Relaxed surfaces of Cu21IrRh6Mg14 (P-1)

Miller indices refer to the conventional cell with roughly a = 8.5 Å, b = 8.5 Å, c = 8.5 Å, alpha = 96.9°, beta = 96.9°, gamma = 96.9°. A slab's termination, or an adsorbate's site, needn't be the most stable one. Unless it was free, the lattice is the bulk crystal's, which may come from another functional.

A (111) slab (42 Cu, 2 Ir, 28 Mg and 12 Rh atoms), relaxed in RPBE with the first 42 atoms held:
84
Lattice="13.1032 0 0 -6.4808 11.4218 0 0 0 21.4847" pbc="T T F"
Cu 1.379 0.262 5.973
Cu 12.176 1.028 6.045
Cu -2.711 10.848 5.994
Cu 7.929 0.289 6.143
Cu 9.796 1.872 6.111
Cu -1.384 3.538 6.082
Cu 2.853 4.362 6.132
Cu 0.469 5.15 6.11
Cu -1.816 5.942 6.132
Cu 2.374 6.823 6.133
Cu 6.623 7.546 6.113
Cu -2.294 8.426 6.058
Cu 4.242 8.399 6.075
Cu 1.947 9.217 6.102
Cu -0.432 10.012 6.123
Cu 6.176 10.048 6.069
Ir 3.306 1.916 6.196
Cu 7.523 2.696 6.182
Cu 5.191 3.539 6.166
Cu 7.084 5.157 6.204
Cu 8.916 6.747 6.156
Mg 5.572 1.004 7.615
Mg 0.934 2.687 7.602
Mg -4.619 9.228 7.647
Mg 3.827 10.82 7.624
Mg 9.458 4.329 7.708
Mg 4.686 6.025 7.669
Mg 0.043 7.593 7.675
Rh 11.28 2.119 8.131
Rh 5.662 8.685 8.145
Rh 2.771 0.457 8.155
Cu 6.573 3.774 8.169
Rh 1.866 5.429 8.206
Rh -2.728 7.091 8.182
Rh 1.003 10.285 8.192
Mg 3.688 3.219 8.629
Mg 8.46 1.523 8.668
Mg -0.891 4.861 8.735
Mg 7.573 6.544 8.722
Mg 2.839 8.149 8.713
Mg -1.819 9.742 8.69
Mg 6.622 11.376 8.662
Cu 6.071 2.378 10.231
Cu 7.944 3.977 10.246
Cu 5.615 4.819 10.244
Cu 4.194 0.748 10.291
Cu 10.784 0.735 10.301
Cu 1.87 1.571 10.311
Cu -0.453 2.375 10.313
Cu 10.29 3.143 10.283
Cu 1.411 4.031 10.336
Ir 9.865 5.645 10.332
Cu 3.304 5.66 10.328
Cu 5.203 7.277 10.288
Cu 7.065 8.932 10.333
Cu 4.736 9.725 10.334
Cu -4.174 10.545 10.336
Cu 0.062 11.377 10.319
Cu 0.986 6.494 10.399
Cu -1.338 7.332 10.39
Cu -3.69 8.147 10.367
Cu 0.525 8.942 10.375
Cu 2.408 10.551 10.354
Mg 8.426 1.591 11.914
Mg 3.777 3.189 11.893
Mg -0.97 4.778 11.906
Mg 7.512 6.429 11.871
Mg 2.928 8.107 11.967
Mg -1.856 9.798 11.973
Mg 6.612 11.358 11.988
Rh 5.603 1.054 12.435
Rh 4.736 5.919 12.437
Cu 0.056 7.591 12.448
Rh 0.94 2.665 12.458
Rh 9.331 4.189 12.473
Rh -4.64 9.221 12.497
Rh 3.813 10.819 12.479
Mg 6.553 3.734 12.832
Mg 1.945 5.308 12.844
Mg -2.865 6.986 12.807
Mg 2.79 0.521 12.86
Mg 11.224 2.09 12.865
Mg 5.704 8.621 12.866
Mg 1.025 10.381 12.858

A (111) slab with C added as an adsorbate (1 C, 42 Cu, 2 Ir, 28 Mg and 12 Rh atoms), relaxed in RPBE with the first 42 atoms held:
85
Lattice="13.1032 0 0 -6.4808 11.4218 0 0 0 21.4847" pbc="T T F"
Mg 2.796 0.526 6.109
Mg 11.227 2.102 6.112
Mg 6.558 3.742 6.141
Mg 1.952 5.313 6.124
Mg 5.705 8.63 6.111
Mg 1.032 10.391 6.111
Mg -2.865 6.988 6.166
Rh 5.603 1.053 6.538
Rh 0.946 2.664 6.507
Rh 9.34 4.2 6.509
Rh 4.739 5.925 6.542
Cu 0.058 7.588 6.515
Rh -4.645 9.224 6.472
Rh 3.822 10.838 6.496
Mg 2.932 8.115 7.01
Mg -1.851 9.802 7.001
Mg 6.614 11.367 6.987
Mg 8.432 1.602 7.067
Mg 3.783 3.192 7.082
Mg -0.967 4.787 7.071
Mg 7.511 6.439 7.109
Cu 1.417 4.032 8.613
Cu 0.993 6.496 8.568
Cu -1.326 7.336 8.58
Cu -3.689 8.154 8.593
Cu 0.541 8.935 8.58
Cu 4.738 9.746 8.639
Cu -4.171 10.562 8.612
Cu 2.415 10.569 8.606
Cu 4.2 0.753 8.696
Cu 10.786 0.76 8.69
Cu 1.878 1.576 8.664
Cu -0.444 2.38 8.651
Cu 6.074 2.387 8.723
Cu 10.305 3.168 8.709
Cu 7.942 3.986 8.722
Cu 5.623 4.825 8.735
Cu 3.308 5.661 8.651
Ir 9.859 5.661 8.651
Cu 5.198 7.29 8.689
Cu 7.06 8.941 8.651
Cu 0.067 11.372 8.651
Mg -0.891 4.855 10.224
Mg 7.588 6.534 10.241
Mg 8.451 1.517 10.291
Mg 2.853 8.138 10.258
Mg -1.809 9.758 10.271
Mg 6.629 11.377 10.315
Mg 3.683 3.21 10.354
Rh 2.767 0.447 10.779
Rh 11.291 2.107 10.828
Cu 6.524 3.747 10.775
Rh 1.889 5.412 10.768
Rh -2.702 7.143 10.801
Rh 5.667 8.666 10.809
Rh 1.004 10.277 10.773
Mg 9.451 4.328 11.274
Mg 0.048 7.591 11.331
Mg 4.69 5.994 11.383
Mg -4.616 9.217 11.4
Mg 3.832 10.815 11.393
Mg 5.6 1.013 11.486
Mg 0.945 2.68 11.505
Cu 7.566 2.693 12.732
Cu 7.135 5.152 12.709
Cu 7.956 0.28 12.827
Cu 0.429 5.169 12.821
Cu -1.858 5.894 12.835
Cu 2.339 6.847 12.824
Cu 8.92 6.76 12.807
Cu 12.157 0.984 12.924
Ir 3.296 1.788 12.9
Cu 9.816 1.86 12.859
Cu -1.385 3.508 12.892
Cu 5.283 3.602 12.941
Cu 6.612 7.521 12.851
Cu 4.237 8.37 12.885
Cu 1.958 9.228 12.871
Cu -0.411 9.994 12.862
Cu 6.139 10.001 12.915
Cu -2.729 10.732 12.905
Cu 1.347 0.176 12.952
Cu 2.816 4.453 12.965
Cu -2.236 8.357 12.973
C 3.744 3.14 13.986

A (111) slab with C added as an adsorbate (1 C, 42 Cu, 2 Ir, 28 Mg and 12 Rh atoms), relaxed in RPBE with the first 42 atoms held:
85
Lattice="13.1032 0 0 -6.4808 11.4218 0 0 0 21.4847" pbc="T T F"
Mg 2.796 0.526 6.109
Mg 11.227 2.102 6.112
Mg 6.558 3.742 6.141
Mg 1.952 5.313 6.124
Mg 5.705 8.63 6.111
Mg 1.032 10.391 6.111
Mg -2.865 6.988 6.166
Rh 5.603 1.053 6.538
Rh 0.946 2.664 6.507
Rh 9.34 4.2 6.509
Rh 4.739 5.925 6.542
Cu 0.058 7.588 6.515
Rh -4.645 9.224 6.472
Rh 3.822 10.838 6.496
Mg 2.932 8.115 7.01
Mg -1.851 9.802 7.001
Mg 6.614 11.367 6.987
Mg 8.432 1.602 7.067
Mg 3.783 3.192 7.082
Mg -0.967 4.787 7.071
Mg 7.511 6.439 7.109
Cu 1.417 4.032 8.613
Cu 0.993 6.496 8.568
Cu -1.326 7.336 8.58
Cu -3.689 8.154 8.593
Cu 0.541 8.935 8.58
Cu 4.738 9.746 8.639
Cu -4.171 10.562 8.612
Cu 2.415 10.569 8.606
Cu 4.2 0.753 8.696
Cu 10.786 0.76 8.69
Cu 1.878 1.576 8.664
Cu -0.444 2.38 8.651
Cu 6.074 2.387 8.723
Cu 10.305 3.168 8.709
Cu 7.942 3.986 8.722
Cu 5.623 4.825 8.735
Cu 3.308 5.661 8.651
Ir 9.859 5.661 8.651
Cu 5.198 7.29 8.689
Cu 7.06 8.941 8.651
Cu 0.067 11.372 8.651
Mg -0.895 4.884 10.236
Mg 7.614 6.532 10.248
Mg 8.449 1.512 10.285
Mg 2.844 8.14 10.255
Mg -1.831 9.759 10.271
Mg 6.619 11.339 10.301
Mg 3.665 3.243 10.354
Rh 2.787 0.493 10.823
Rh 11.254 2.084 10.821
Cu 6.552 3.741 10.756
Rh 1.856 5.474 10.768
Rh -2.701 7.133 10.811
Rh 5.68 8.666 10.809
Rh 1.01 10.261 10.771
Mg 0.843 2.637 11.308
Mg 9.458 4.319 11.301
Mg 4.735 6.024 11.292
Mg 0.043 7.592 11.339
Mg 5.576 0.995 11.403
Mg -4.597 9.219 11.418
Mg 3.821 10.802 11.399
Cu 7.53 2.665 12.744
Cu 7.072 5.102 12.737
Cu 7.912 0.277 12.826
Cu 5.196 3.383 12.765
Cu -1.666 5.912 12.791
Cu 8.96 6.673 12.825
Cu 2.267 6.883 12.836
Cu 6.644 7.493 12.835
Cu -0.459 10.029 12.837
Cu 1.312 0.118 12.921
Cu 12.129 0.952 12.916
Cu 9.784 1.841 12.857
Ir 2.996 2.054 12.896
Cu -1.427 3.473 12.892
Cu 3.106 4.631 12.914
Cu 4.221 8.331 12.868
Cu -2.293 8.422 12.949
Cu 1.935 9.253 12.891
Cu 6.116 9.962 12.929
Cu 0.625 4.772 13.041
Cu -2.737 10.906 12.983
C 1.828 3.285 13.555

A (111) slab with C added as an adsorbate (1 C, 42 Cu, 2 Ir, 28 Mg and 12 Rh atoms), relaxed in RPBE with the first 42 atoms held:
85
Lattice="13.1032 0 0 -6.4808 11.4218 0 0 0 21.4847" pbc="T T F"
Mg 2.796 0.526 6.109
Mg 11.227 2.102 6.112
Mg 6.558 3.742 6.141
Mg 1.952 5.313 6.124
Mg 5.705 8.63 6.111
Mg 1.032 10.391 6.111
Mg -2.865 6.988 6.166
Rh 5.603 1.053 6.538
Rh 0.946 2.664 6.507
Rh 9.34 4.2 6.509
Rh 4.739 5.925 6.542
Cu 0.058 7.588 6.515
Rh -4.645 9.224 6.472
Rh 3.822 10.838 6.496
Mg 2.932 8.115 7.01
Mg -1.851 9.802 7.001
Mg 6.614 11.367 6.987
Mg 8.432 1.602 7.067
Mg 3.783 3.192 7.082
Mg -0.967 4.787 7.071
Mg 7.511 6.439 7.109
Cu 1.417 4.032 8.613
Cu 0.993 6.496 8.568
Cu -1.326 7.336 8.58
Cu -3.689 8.154 8.593
Cu 0.541 8.935 8.58
Cu 4.738 9.746 8.639
Cu -4.171 10.562 8.612
Cu 2.415 10.569 8.606
Cu 4.2 0.753 8.696
Cu 10.786 0.76 8.69
Cu 1.878 1.576 8.664
Cu -0.444 2.38 8.651
Cu 6.074 2.387 8.723
Cu 10.305 3.168 8.709
Cu 7.942 3.986 8.722
Cu 5.623 4.825 8.735
Cu 3.308 5.661 8.651
Ir 9.859 5.661 8.651
Cu 5.198 7.29 8.689
Cu 7.06 8.941 8.651
Cu 0.067 11.372 8.651
Mg -0.919 4.859 10.224
Mg 7.602 6.545 10.24
Mg 2.841 8.141 10.249
Mg -1.821 9.708 10.243
Mg 8.449 1.527 10.305
Mg 3.708 3.214 10.349
Mg 6.636 11.38 10.317
Rh 2.785 0.502 10.823
Rh 11.253 2.097 10.832
Cu 6.572 3.765 10.778
Rh 1.859 5.417 10.763
Rh -2.71 7.128 10.804
Rh 5.678 8.693 10.811
Rh 1.016 10.246 10.763
Mg 5.635 0.899 11.278
Mg 9.422 4.315 11.293
Mg 4.694 6.049 11.292
Mg 0.053 7.556 11.348
Mg 0.9 2.655 11.409
Mg -4.616 9.238 11.391
Mg 3.824 10.816 11.411
Cu 7.185 5.158 12.71
Cu 7.961 0.195 12.834
Cu 9.679 1.937 12.825
Cu 2.713 4.195 12.81
Cu 0.424 5.114 12.838
Cu -1.853 5.88 12.839
Cu 8.934 6.776 12.826
Cu 6.627 7.53 12.847
Cu 1.947 9.128 12.844
Cu -0.425 9.957 12.833
Cu 12.123 1 12.931
Ir 3.651 1.807 12.899
Cu 7.212 2.514 12.941
Cu -1.421 3.493 12.896
Cu 5.137 3.925 12.852
Cu 2.411 6.723 12.866
Cu 4.253 8.367 12.884
Cu 6.193 10.039 12.903
Cu -2.77 10.683 12.897
Cu 1.396 0.309 12.976
Cu -2.234 8.336 12.977
C 5.362 2.078 13.456

A (111) slab (42 Cu, 2 Ir, 28 Mg and 12 Rh atoms), relaxed in RPBE with the first 42 atoms held:
84
Lattice="13.1032 0 0 -6.4808 11.4218 0 0 0 21.4847" pbc="T T F"
Mg 2.796 0.526 6.109
Mg 11.227 2.102 6.112
Mg 6.558 3.742 6.141
Mg 1.952 5.313 6.124
Mg 5.705 8.63 6.111
Mg 1.032 10.391 6.111
Mg -2.865 6.988 6.166
Rh 5.603 1.053 6.538
Rh 0.946 2.664 6.507
Rh 9.34 4.2 6.509
Rh 4.739 5.925 6.542
Cu 0.058 7.588 6.515
Rh -4.645 9.224 6.472
Rh 3.822 10.838 6.496
Mg 2.932 8.115 7.01
Mg -1.851 9.802 7.001
Mg 6.614 11.367 6.987
Mg 8.432 1.602 7.067
Mg 3.783 3.192 7.082
Mg -0.967 4.787 7.071
Mg 7.511 6.439 7.109
Cu 1.417 4.032 8.613
Cu 0.993 6.496 8.568
Cu -1.326 7.336 8.58
Cu -3.689 8.154 8.593
Cu 0.541 8.935 8.58
Cu 4.738 9.746 8.639
Cu -4.171 10.562 8.612
Cu 2.415 10.569 8.606
Cu 4.2 0.753 8.696
Cu 10.786 0.76 8.69
Cu 1.878 1.576 8.664
Cu -0.444 2.38 8.651
Cu 6.074 2.387 8.723
Cu 10.305 3.168 8.709
Cu 7.942 3.986 8.722
Cu 5.623 4.825 8.735
Cu 3.308 5.661 8.651
Ir 9.859 5.661 8.651
Cu 5.198 7.29 8.689
Cu 7.06 8.941 8.651
Cu 0.067 11.372 8.651
Mg -0.9 4.868 10.227
Mg 7.584 6.55 10.249
Mg 8.451 1.525 10.293
Mg 3.685 3.217 10.327
Mg 2.846 8.138 10.262
Mg -1.825 9.77 10.278
Mg -6.458 11.38 10.317
Rh 2.773 0.461 10.781
Rh 11.293 2.108 10.826
Cu 6.557 3.757 10.764
Rh 1.858 5.439 10.766
Rh -2.71 7.141 10.799
Rh 5.663 8.68 10.812
Rh 1.003 10.277 10.774
Mg 9.443 4.34 11.291
Mg 0.042 7.598 11.345
Mg 4.69 5.993 11.384
Mg -4.598 9.258 11.41
Mg 3.836 10.827 11.397
Mg 5.587 1.031 11.48
Mg 0.941 2.697 11.498
Cu 7.092 5.151 12.741
Cu 7.948 0.286 12.823
Ir 3.301 1.916 12.765
Cu 9.798 1.885 12.844
Cu 7.52 2.696 12.771
Cu 5.189 3.543 12.794
Cu 2.847 4.367 12.845
Cu -1.828 5.95 12.841
Cu 2.375 6.824 12.846
Cu 8.916 6.757 12.808
Cu 6.624 7.541 12.844
Cu 12.166 1.022 12.93
Cu -1.392 3.545 12.875
Cu 0.462 5.17 12.866
Cu -2.286 8.434 12.944
Cu 4.252 8.395 12.892
Cu 1.953 9.219 12.868
Cu -0.426 10.019 12.856
Cu 6.182 10.04 12.9
Cu 1.378 0.269 12.99
Cu -2.714 10.855 12.975

A (101) slab (42 Cu, 2 Ir, 28 Mg and 12 Rh atoms), relaxed in RPBE with the first 59 atoms held:
84
Lattice="8.7888 0 0 -0.0737 13.103 0 0 0 25.4674" pbc="T T F"
Cu 4.644 0.073 6.036
Cu 8.696 12.873 6.045
Mg 0.695 10.103 6.222
Cu 3.726 4.201 6.319
Cu 3.674 10.76 6.362
Mg 6.558 11.168 6.678
Rh 7.209 8.424 6.836
Cu 2.976 8.507 6.825
Mg 8.079 5.572 7.061
Cu 2.225 12.637 7.059
Cu 2.347 6.069 7.155
Mg 5.169 6.548 7.372
Cu 1.607 3.789 7.495
Rh 5.801 3.836 7.642
Mg 6.731 1.131 7.717
Cu 0.828 1.388 7.837
Cu 0.777 7.883 7.879
Mg 3.762 1.902 8.099
Cu 0.097 12.172 8.308
Rh 4.49 12.211 8.286
Mg 5.209 9.338 8.587
Ir 8.21 3.32 8.724
Cu 8.175 9.822 8.747
Mg 2.33 10.321 8.918
Rh 3.092 7.502 9.149
Cu 7.485 7.516 9.218
Mg 3.826 4.683 9.314
Cu 6.711 11.717 9.503
Cu 6.762 5.192 9.62
Mg 0.956 5.578 9.701
Rh 1.714 2.781 9.902
Cu 6.056 2.826 10.012
Mg 2.416 0.014 10.095
Cu 5.356 0.468 10.35
Cu 5.36 7.052 10.409
Mg 8.3 0.931 10.519
Rh 0.207 11.281 10.7
Cu 4.601 11.245 10.757
Mg 1.006 8.465 10.873
Cu 3.955 2.332 11.182
Cu 3.915 8.918 11.191
Mg 6.875 9.447 11.42
Cu 3.207 6.566 11.547
Cu 7.601 6.566 11.547
Mg 8.327 3.686 11.675
Cu 2.499 4.215 11.904
Cu 2.459 10.8 11.912
Mg 5.407 4.667 12.222
Cu 1.812 1.888 12.337
Rh 6.206 1.852 12.395
Mg 6.902 12.202 12.576
Cu 1.053 6.08 12.686
Cu 1.057 12.665 12.745
Mg 4.071 0.016 13
Cu 0.357 10.307 13.083
Rh 4.7 10.352 13.193
Mg 5.458 7.555 13.394
Cu 8.441 7.94 13.474
Cu 8.491 1.416 13.592
Mg 2.594 8.485 13.744
Rh 3.334 5.635 13.933
Cu 7.716 5.621 13.865
Mg 4.052 2.797 14.105
Cu 7.025 3.315 14.339
Ir 6.998 9.828 14.391
Mg 1.205 3.805 14.499
Rh 1.903 0.904 14.819
Cu 6.404 0.966 14.888
Mg 2.653 11.279 15.047
Cu 5.64 5.257 15.21
Cu 5.56 11.791 15.19
Mg 8.487 12.046 15.307
Rh 0.619 9.308 15.439
Cu 4.809 9.372 15.605
Mg 1.25 6.594 15.702
Cu 4.215 0.578 15.904
Cu 4.075 7.079 15.92
Mg 7.124 7.567 16.031
Rh 7.989 4.706 16.249
Cu 3.437 4.641 16.252
Mg 8.656 1.971 16.36
Cu 2.733 2.387 16.67
Mg 5.69 2.987 16.794
Cu 2.69 8.929 16.767

A (101) slab with C added as an adsorbate (1 C, 42 Cu, 2 Ir, 28 Mg and 12 Rh atoms), relaxed in RPBE with the first 57 atoms held:
85
Lattice="8.7888 0 0 -0.0737 13.103 0 0 0 25.4674" pbc="T T F"
Mg 5.684 2.979 6.172
Cu 2.687 8.929 6.201
Cu 2.732 2.382 6.295
Mg 8.653 1.965 6.605
Cu 3.436 4.638 6.705
Rh 7.982 4.697 6.71
Mg 7.119 7.566 6.934
Cu 4.073 7.074 7.036
Cu 4.213 0.575 7.066
Mg 1.24 6.584 7.243
Cu 4.807 9.368 7.364
Rh 0.611 9.304 7.523
Mg 8.486 12.044 7.661
Cu 5.635 5.253 7.755
Cu 5.559 11.788 7.775
Mg 2.649 11.273 7.929
Rh 1.901 0.902 8.149
Cu 6.403 0.963 8.081
Mg 1.201 3.802 8.464
Cu 7.022 3.312 8.626
Ir 6.996 9.826 8.58
Mg 4.048 2.796 8.861
Rh 3.321 5.631 9.021
Cu 7.717 5.617 9.091
Mg 2.587 8.45 9.187
Cu 8.491 1.416 9.376
Cu 8.441 7.94 9.493
Mg 5.458 7.555 9.574
Rh 4.7 10.352 9.774
Cu 0.357 10.307 9.885
Mg 4.071 0.016 9.968
Cu 1.057 12.665 10.223
Cu 1.053 6.08 10.282
Mg 6.902 12.202 10.392
Cu 1.812 1.888 10.63
Rh 6.206 1.852 10.572
Mg 5.407 4.667 10.745
Cu 2.499 4.215 11.063
Cu 2.459 10.8 11.055
Mg 8.327 3.686 11.293
Cu 3.207 6.566 11.42
Cu 7.601 6.566 11.42
Mg 6.875 9.447 11.547
Cu 3.955 2.332 11.785
Cu 3.915 8.918 11.777
Mg 1.006 8.465 12.095
Cu 4.601 11.245 12.21
Rh 0.207 11.281 12.268
Mg 8.3 0.931 12.448
Cu 5.356 0.468 12.617
Cu 5.36 7.052 12.558
Mg 2.416 0.014 12.873
Cu 6.056 2.826 12.955
Rh 1.714 2.781 13.066
Cu 6.762 5.192 13.347
Mg 0.956 5.578 13.267
Cu 6.711 11.717 13.465
Mg 3.836 4.695 13.61
Cu 7.498 7.502 13.748
Rh 3.099 7.486 13.829
Mg 2.381 10.328 13.992
Ir 8.222 3.307 14.206
Cu 8.187 9.815 14.215
Mg 5.231 9.333 14.384
Mg 3.745 1.883 14.644
Cu 0.112 12.167 14.664
Rh 4.508 12.19 14.71
Cu 0.851 1.392 15.139
Cu 0.812 7.879 15.078
Mg 6.8 1.075 15.243
Rh 5.911 3.694 15.43
Cu 1.536 3.84 15.475
Mg 5.199 6.531 15.573
Mg 8.124 5.572 15.919
Cu 2.416 6.039 15.856
Cu 2.263 12.652 15.899
Rh 7.24 8.423 16.127
Cu 3.016 8.533 16.133
Mg 6.559 11.178 16.3
C 5.06 2.52 16.58
Cu 3.658 3.956 16.63
Cu 3.708 10.805 16.643
Mg 0.727 10.105 16.723
Cu 4.624 0.631 16.774
Cu -0.029 12.855 16.936

A (101) slab with C added as an adsorbate (1 C, 42 Cu, 2 Ir, 28 Mg and 12 Rh atoms), relaxed in RPBE with the first 57 atoms held:
85
Lattice="8.7888 0 0 -0.0737 13.103 0 0 0 25.4674" pbc="T T F"
Mg 5.684 2.979 6.172
Cu 2.687 8.929 6.201
Cu 2.732 2.382 6.295
Mg 8.653 1.965 6.605
Cu 3.436 4.638 6.705
Rh 7.982 4.697 6.71
Mg 7.119 7.566 6.934
Cu 4.073 7.074 7.036
Cu 4.213 0.575 7.066
Mg 1.24 6.584 7.243
Cu 4.807 9.368 7.364
Rh 0.611 9.304 7.523
Mg 8.486 12.044 7.661
Cu 5.635 5.253 7.755
Cu 5.559 11.788 7.775
Mg 2.649 11.273 7.929
Rh 1.901 0.902 8.149
Cu 6.403 0.963 8.081
Mg 1.201 3.802 8.464
Cu 7.022 3.312 8.626
Ir 6.996 9.826 8.58
Mg 4.048 2.796 8.861
Rh 3.321 5.631 9.021
Cu 7.717 5.617 9.091
Mg 2.587 8.45 9.187
Cu 8.491 1.416 9.376
Cu 8.441 7.94 9.493
Mg 5.458 7.555 9.574
Rh 4.7 10.352 9.774
Cu 0.357 10.307 9.885
Mg 4.071 0.016 9.968
Cu 1.057 12.665 10.223
Cu 1.053 6.08 10.282
Mg 6.902 12.202 10.392
Cu 1.812 1.888 10.63
Rh 6.206 1.852 10.572
Mg 5.407 4.667 10.745
Cu 2.499 4.215 11.063
Cu 2.459 10.8 11.055
Mg 8.327 3.686 11.293
Cu 3.207 6.566 11.42
Cu 7.601 6.566 11.42
Mg 6.875 9.447 11.547
Cu 3.955 2.332 11.785
Cu 3.915 8.918 11.777
Mg 1.006 8.465 12.095
Cu 4.601 11.245 12.21
Rh 0.207 11.281 12.268
Mg 8.3 0.931 12.448
Cu 5.356 0.468 12.617
Cu 5.36 7.052 12.558
Mg 2.416 0.014 12.873
Cu 6.056 2.826 12.955
Rh 1.714 2.781 13.066
Cu 6.762 5.192 13.347
Mg 0.956 5.578 13.267
Cu 6.711 11.717 13.465
Mg 3.824 4.667 13.599
Rh 3.046 7.486 13.783
Cu 7.507 7.494 13.793
Mg 2.356 10.312 14.013
Mg 5.212 9.364 14.21
Cu 8.195 9.793 14.239
Ir 8.214 3.303 14.256
Cu 0.109 12.146 14.674
Rh 4.463 12.257 14.659
Mg 3.764 1.896 14.87
Cu 0.876 1.353 15.128
Cu 0.827 7.903 15.145
Mg 6.743 1.129 15.249
Rh 5.791 3.833 15.313
Cu 1.612 3.773 15.474
Mg 5.145 6.515 15.584
Cu 2.334 6.054 15.806
Mg 8.106 5.579 15.914
Cu 2.254 12.477 15.976
Cu 3.255 8.405 16.164
Rh 6.922 8.514 16.174
Mg 6.574 11.213 16.247
Cu 3.727 4.203 16.649
C 5.146 8.981 16.585
Cu 3.966 10.63 16.603
Mg 0.696 10.058 16.732
Cu 4.648 0.036 16.942
Cu -0.057 12.845 16.937

A (101) slab with C added as an adsorbate (1 C, 42 Cu, 2 Ir, 28 Mg and 12 Rh atoms), relaxed in RPBE with the first 59 atoms held:
85
Lattice="8.7888 0 0 -0.0737 13.103 0 0 0 25.4674" pbc="T T F"
Cu 4.644 0.073 6.036
Cu 8.696 12.873 6.045
Mg 0.695 10.103 6.222
Cu 3.726 4.201 6.319
Cu 3.674 10.76 6.362
Mg 6.558 11.168 6.678
Rh 7.209 8.424 6.836
Cu 2.976 8.507 6.825
Mg 8.079 5.572 7.061
Cu 2.225 12.637 7.059
Cu 2.347 6.069 7.155
Mg 5.169 6.548 7.372
Cu 1.607 3.789 7.495
Rh 5.801 3.836 7.642
Mg 6.731 1.131 7.717
Cu 0.828 1.388 7.837
Cu 0.777 7.883 7.879
Mg 3.762 1.902 8.099
Cu 0.097 12.172 8.308
Rh 4.49 12.211 8.286
Mg 5.209 9.338 8.587
Ir 8.21 3.32 8.724
Cu 8.175 9.822 8.747
Mg 2.33 10.321 8.918
Rh 3.092 7.502 9.149
Cu 7.485 7.516 9.218
Mg 3.826 4.683 9.314
Cu 6.711 11.717 9.503
Cu 6.762 5.192 9.62
Mg 0.956 5.578 9.701
Rh 1.714 2.781 9.902
Cu 6.056 2.826 10.012
Mg 2.416 0.014 10.095
Cu 5.356 0.468 10.35
Cu 5.36 7.052 10.409
Mg 8.3 0.931 10.519
Rh 0.207 11.281 10.7
Cu 4.601 11.245 10.757
Mg 1.006 8.465 10.873
Cu 3.955 2.332 11.182
Cu 3.915 8.918 11.191
Mg 6.875 9.447 11.42
Cu 3.207 6.566 11.547
Cu 7.601 6.566 11.547
Mg 8.327 3.686 11.675
Cu 2.499 4.215 11.904
Cu 2.459 10.8 11.912
Mg 5.407 4.667 12.222
Cu 1.812 1.888 12.337
Rh 6.206 1.852 12.395
Mg 6.902 12.202 12.576
Cu 1.053 6.08 12.686
Cu 1.057 12.665 12.745
Mg 4.071 0.016 13
Cu 0.357 10.307 13.083
Rh 4.7 10.352 13.193
Mg 5.458 7.555 13.394
Cu 8.441 7.94 13.474
Cu 8.491 1.416 13.592
Mg 2.597 8.459 13.678
Rh 3.326 5.632 13.927
Cu 7.72 5.633 13.873
Mg 4.056 2.809 14.105
Cu 7.033 3.323 14.329
Mg 1.202 3.793 14.489
Ir 6.97 9.87 14.53
Rh 1.898 0.904 14.825
Cu 6.398 0.99 14.894
Mg 2.658 11.303 15.042
Cu 5.639 5.241 15.19
Cu 5.457 11.849 15.17
Mg 8.509 12.115 15.331
Rh 0.732 9.304 15.619
Cu 4.676 9.379 15.584
Mg 1.27 6.543 15.698
Cu 4.204 0.642 15.934
Cu 4.114 7.049 15.928
Mg 7.071 7.48 16.117
C 7.834 9.813 16.181
Cu 3.442 4.639 16.252
Rh 7.989 4.699 16.25
Mg 8.65 1.98 16.371
Cu 2.684 2.413 16.679
Mg 5.689 3.009 16.809
Cu 2.767 8.809 16.943

A (101) slab (42 Cu, 2 Ir, 28 Mg and 12 Rh atoms), relaxed in RPBE with the first 57 atoms held:
84
Lattice="8.7888 0 0 -0.0737 13.103 0 0 0 25.4674" pbc="T T F"
Mg 5.684 2.979 6.172
Cu 2.687 8.929 6.201
Cu 2.732 2.382 6.295
Mg 8.653 1.965 6.605
Cu 3.436 4.638 6.705
Rh 7.982 4.697 6.71
Mg 7.119 7.566 6.934
Cu 4.073 7.074 7.036
Cu 4.213 0.575 7.066
Mg 1.24 6.584 7.243
Cu 4.807 9.368 7.364
Rh 0.611 9.304 7.523
Mg 8.486 12.044 7.661
Cu 5.635 5.253 7.755
Cu 5.559 11.788 7.775
Mg 2.649 11.273 7.929
Rh 1.901 0.902 8.149
Cu 6.403 0.963 8.081
Mg 1.201 3.802 8.464
Cu 7.022 3.312 8.626
Ir 6.996 9.826 8.58
Mg 4.048 2.796 8.861
Rh 3.321 5.631 9.021
Cu 7.717 5.617 9.091
Mg 2.587 8.45 9.187
Cu 8.491 1.416 9.376
Cu 8.441 7.94 9.493
Mg 5.458 7.555 9.574
Rh 4.7 10.352 9.774
Cu 0.357 10.307 9.885
Mg 4.071 0.016 9.968
Cu 1.057 12.665 10.223
Cu 1.053 6.08 10.282
Mg 6.902 12.202 10.392
Cu 1.812 1.888 10.63
Rh 6.206 1.852 10.572
Mg 5.407 4.667 10.745
Cu 2.499 4.215 11.063
Cu 2.459 10.8 11.055
Mg 8.327 3.686 11.293
Cu 3.207 6.566 11.42
Cu 7.601 6.566 11.42
Mg 6.875 9.447 11.547
Cu 3.955 2.332 11.785
Cu 3.915 8.918 11.777
Mg 1.006 8.465 12.095
Cu 4.601 11.245 12.21
Rh 0.207 11.281 12.268
Mg 8.3 0.931 12.448
Cu 5.356 0.468 12.617
Cu 5.36 7.052 12.558
Mg 2.416 0.014 12.873
Cu 6.056 2.826 12.955
Rh 1.714 2.781 13.066
Cu 6.762 5.192 13.347
Mg 0.956 5.578 13.267
Cu 6.711 11.717 13.465
Mg 3.83 4.667 13.602
Cu 7.487 7.51 13.736
Rh 3.084 7.499 13.809
Mg 2.37 10.325 13.983
Ir 8.204 3.314 14.243
Cu 8.176 9.817 14.214
Mg 5.219 9.329 14.379
Cu 0.095 12.169 14.657
Rh 4.496 12.209 14.683
Mg 3.757 1.902 14.869
Cu 0.832 1.385 15.128
Cu 0.778 7.879 15.074
Mg 6.732 1.133 15.249
Rh 5.788 3.831 15.323
Cu 1.601 3.792 15.469
Mg 5.163 6.537 15.574
Cu 2.349 6.068 15.807
Mg 8.08 5.566 15.904
Cu 2.228 12.632 15.9
Rh 7.213 8.416 16.124
Cu 2.981 8.511 16.126
Mg 6.566 11.153 16.289
Cu 3.716 4.196 16.648
Cu 3.678 10.757 16.601
Mg 0.712 10.094 16.726
Cu 4.633 0.084 16.932
Cu 8.709 12.866 16.923
